Relaxed structures: Cmce Ga(001) on Fm-3m HfC(100)

3 cells of Ga(001) on 5 of HfC(100), with [100] along [001]; the film is strained by +3.8% and +2.1% in the plane and −1.9% along its normal. The learned potential PET-MAD placed the film on the substrate, for up to three pairs of terminations. DFT then relaxed up to 6 Å on each side of the interface, with the rest of the substrate held and the rest of the film rigid, and the same atoms of each slab alone.

The interface (C25Ga36Hf25), relaxed in r2SCAN+rVV10:
86
Lattice="3.2753 3.2753 0 -9.826 6.5507 0 0 0 35.84" pbc="T T F"
C -1.639 1.635 6.684
C 1.636 1.635 6.684
C -4.915 4.91 6.684
C -1.639 4.91 6.684
C -4.915 8.186 6.684
Hf -0.001 0 6.764
Hf -3.276 3.275 6.764
Hf -0.001 3.275 6.764
Hf -6.551 6.551 6.764
Hf -3.276 6.551 6.764
Hf -1.637 1.639 9.023
Hf 1.638 1.639 9.023
C -3.277 3.273 8.968
C -0.002 3.273 8.968
C 3.273 3.273 8.968
Hf -4.912 4.914 9.023
Hf -1.637 4.914 9.023
C -6.553 6.548 8.968
C -3.277 6.549 8.968
Hf -4.912 8.189 9.023
Hf 0 0 11.3
C -1.638 1.638 11.3
C 1.638 1.638 11.3
Hf -3.275 3.275 11.3
Hf 0 3.275 11.3
C -4.913 4.913 11.3
C -1.638 4.913 11.3
Hf -6.551 6.551 11.3
Hf -3.275 6.551 11.3
C -4.913 8.188 11.3
Hf -1.637 1.641 13.594
Hf 1.633 1.638 13.593
C -0.008 3.282 13.634
Hf -4.913 4.912 13.592
Hf -1.636 4.925 13.576
C -6.553 6.546 13.643
C -3.266 6.549 13.639
Hf -4.911 8.189 13.586
C -6.552 9.82 13.638
C -3.275 3.281 13.657
Hf -0.014 3.299 15.824
Hf -6.546 6.543 15.841
Hf -3.283 6.547 15.835
Hf -6.549 9.798 15.846
C -1.654 1.648 15.876
Hf -3.266 3.309 15.856
C -4.892 4.931 15.895
C -8.187 8.16 15.907
C -4.92 8.163 15.896
C -1.633 4.915 16.043
Ga -1.446 1.608 17.878
Ga 1.25 1.901 17.902
Ga -4.643 8.133 17.941
Ga -5.166 4.823 17.985
Ga -1.487 5.374 18.098
Ga -6.446 9.451 18.962
Ga -3.966 6.322 19.795
Ga -2.699 2.2 19.935
Ga -7.943 7.62 20.259
Ga -2.095 4.74 20.545
Ga -6.412 5.689 20.684
Ga 2.178 3.827 20.971
Ga -3.848 3.037 22.173
Ga -4.797 7.481 22.178
Ga 0.633 2.049 22.268
Ga -1.081 3.694 22.919
Ga -5.448 4.785 22.919
Ga -6.54 9.153 22.919
Ga -2.719 2.059 24.396
Ga -3.811 6.426 24.396
Ga -8.178 7.518 24.396
Ga 2.275 3.659 25.055
Ga -2.092 4.751 25.055
Ga -6.459 5.842 25.055
Ga 0.641 1.801 26.697
Ga -3.727 2.893 26.697
Ga -4.818 7.26 26.697
Ga -1.157 3.487 27.173
Ga -5.524 4.578 27.173
Ga -6.616 8.945 27.173
Ga -0.673 0.922 29.122
Ga -1.765 5.289 29.122
Ga -6.132 6.381 29.122
Ga -2.597 2.617 29.19
Ga -3.689 6.984 29.19
Ga -8.056 8.076 29.19

The strained slab of Cmce Ga(001) alone (Ga36), relaxed in r2SCAN+rVV10:
36
Lattice="3.2753 3.2753 0 -9.826 6.5507 0 0 0 25.6" pbc="T T F"
Ga -1.682 3.697 7.309
Ga -6.05 4.787 7.309
Ga -7.141 9.157 7.309
Ga 0.023 1.788 7.359
Ga -1.07 6.154 7.358
Ga -5.44 7.245 7.358
Ga -2.483 2.181 9.286
Ga -3.577 6.546 9.284
Ga -7.939 7.642 9.287
Ga 2.443 3.664 9.809
Ga -1.926 4.755 9.809
Ga -6.295 5.845 9.81
Ga 0.585 2.044 11.392
Ga -3.781 3.136 11.391
Ga -4.873 7.503 11.391
Ga -1.085 3.764 12.057
Ga -5.452 4.856 12.057
Ga -6.544 9.223 12.057
Ga -2.722 2.129 13.534
Ga -3.814 6.496 13.534
Ga -8.181 7.588 13.534
Ga 2.271 3.729 14.193
Ga -2.096 4.821 14.193
Ga -6.463 5.913 14.193
Ga 0.637 1.872 15.835
Ga -3.73 2.963 15.835
Ga -4.822 7.331 15.835
Ga -1.161 3.557 16.311
Ga -5.528 4.649 16.311
Ga -6.62 9.016 16.311
Ga -0.677 0.992 18.26
Ga -2.601 2.687 18.329
Ga -1.768 5.359 18.26
Ga -6.135 6.451 18.26
Ga -3.693 7.054 18.329
Ga -8.06 8.146 18.329
